Relaxed surfaces of ZrNb9 (P4/m)

Miller indices refer to the conventional cell with roughly a = 7.5 Å, c = 3.3 Å. A slab's termination, or an adsorbate's site, needn't be the most stable one. Unless it was free, the lattice is the bulk crystal's, which may come from another functional.

A (211) slab (90 Nb and 10 Zr atoms), relaxed in r2SCAN:
100
Lattice="11.0587 0 0 2.9987 14.2033 0 0 0 26.7733" pbc="T T F"
Zr 8.799 11.259 7.615
Nb 3.33 11.349 7.93
Nb 12.906 8.971 8.224
Nb 5.904 1.882 8.332
Nb 7.372 8.838 8.254
Nb 0.464 1.737 8.353
Nb 7.194 13.536 8.617
Nb 12.92 13.55 8.606
Nb 6.127 6.464 8.716
Nb 11.378 6.506 8.746
Nb 4.488 3.914 8.966
Nb 9.992 4.002 9.018
Nb 5.974 11.128 9.012
Nb 11.533 11.081 8.986
Nb 3.002 1.6 9.445
Nb 8.656 1.703 9.381
Nb 9.952 8.816 9.434
Nb 4.52 8.888 9.382
Zr 3.064 6.372 9.686
Zr 9.97 13.432 9.679
Nb 4.424 13.424 9.829
Nb 8.592 6.394 9.889
Nb 1.483 3.879 10.238
Nb 7.046 3.925 10.257
Nb 2.933 11.019 10.446
Nb 8.453 10.973 10.395
Nb 5.436 1.526 10.821
Nb 12.44 8.625 10.817
Nb 11.061 1.509 10.863
Nb 6.987 8.619 10.891
Nb 5.604 6.176 11.255
Nb 11.043 6.216 11.292
Nb 6.979 13.269 11.31
Nb 12.56 13.275 11.31
Nb 4.004 3.785 11.668
Nb 9.599 3.836 11.665
Nb 10.948 10.922 11.773
Nb 5.494 10.955 11.778
Nb 2.492 1.363 12.224
Zr 8.022 1.396 12.202
Zr 3.975 8.429 12.259
Nb 9.497 8.478 12.299
Nb 2.467 5.963 12.713
Nb 8.027 6.033 12.724
Nb 9.485 13.122 12.709
Nb 4.002 13.153 12.729
Nb 1.007 3.668 13.15
Nb 6.431 3.706 13.111
Nb 2.371 10.778 13.158
Nb 7.997 10.755 13.231
Nb 5.029 1.257 13.542
Nb 10.655 1.233 13.615
Nb 12.019 8.344 13.623
Nb 6.595 8.306 13.662
Nb 4.999 5.979 14.05
Nb 12.023 13.062 14.044
Nb 10.559 6.049 14.06
Nb 6.539 13.093 14.065
Nb 3.529 3.534 14.474
Zr 9.051 3.583 14.515
Nb 10.534 10.649 14.549
Zr 5.004 10.616 14.572
Nb 2.078 1.09 15.001
Nb 7.532 1.057 14.995
Nb 3.427 8.176 15.109
Nb 9.022 8.227 15.105
Nb 1.983 5.796 15.482
Nb 7.422 5.836 15.518
Nb 3.464 12.94 15.464
Nb 9.046 12.946 15.464
Nb 6.039 3.393 15.882
Nb 13.023 10.503 15.91
Nb 11.645 3.387 15.956
Nb 7.59 10.486 15.952
Nb 10.093 0.993 16.327
Nb 4.573 1.039 16.378
Nb 5.98 8.087 16.517
Nb 11.543 8.133 16.536
Nb 4.434 5.618 16.884
Nb 11.6 12.791 16.945
Zr 9.962 5.64 17.087
Zr 6.055 12.783 17.095
Nb 3.074 3.196 17.339
Nb 10.024 10.412 17.328
Nb 8.506 3.124 17.392
Nb 4.37 10.309 17.393
Nb 1.493 0.931 17.787
Nb 7.052 0.884 17.761
Nb 3.034 8.01 17.756
Nb 8.538 8.098 17.807
Nb 1.648 5.506 18.027
Nb 6.899 5.548 18.057
Nb 3.105 12.665 18.168
Nb 8.831 12.679 18.156
Nb 7.122 10.13 18.441
Nb 12.562 10.275 18.421
Nb 11.179 3.041 18.55
Nb 5.654 3.174 18.519
Nb 9.696 0.663 18.843
Zr 4.227 0.753 19.159
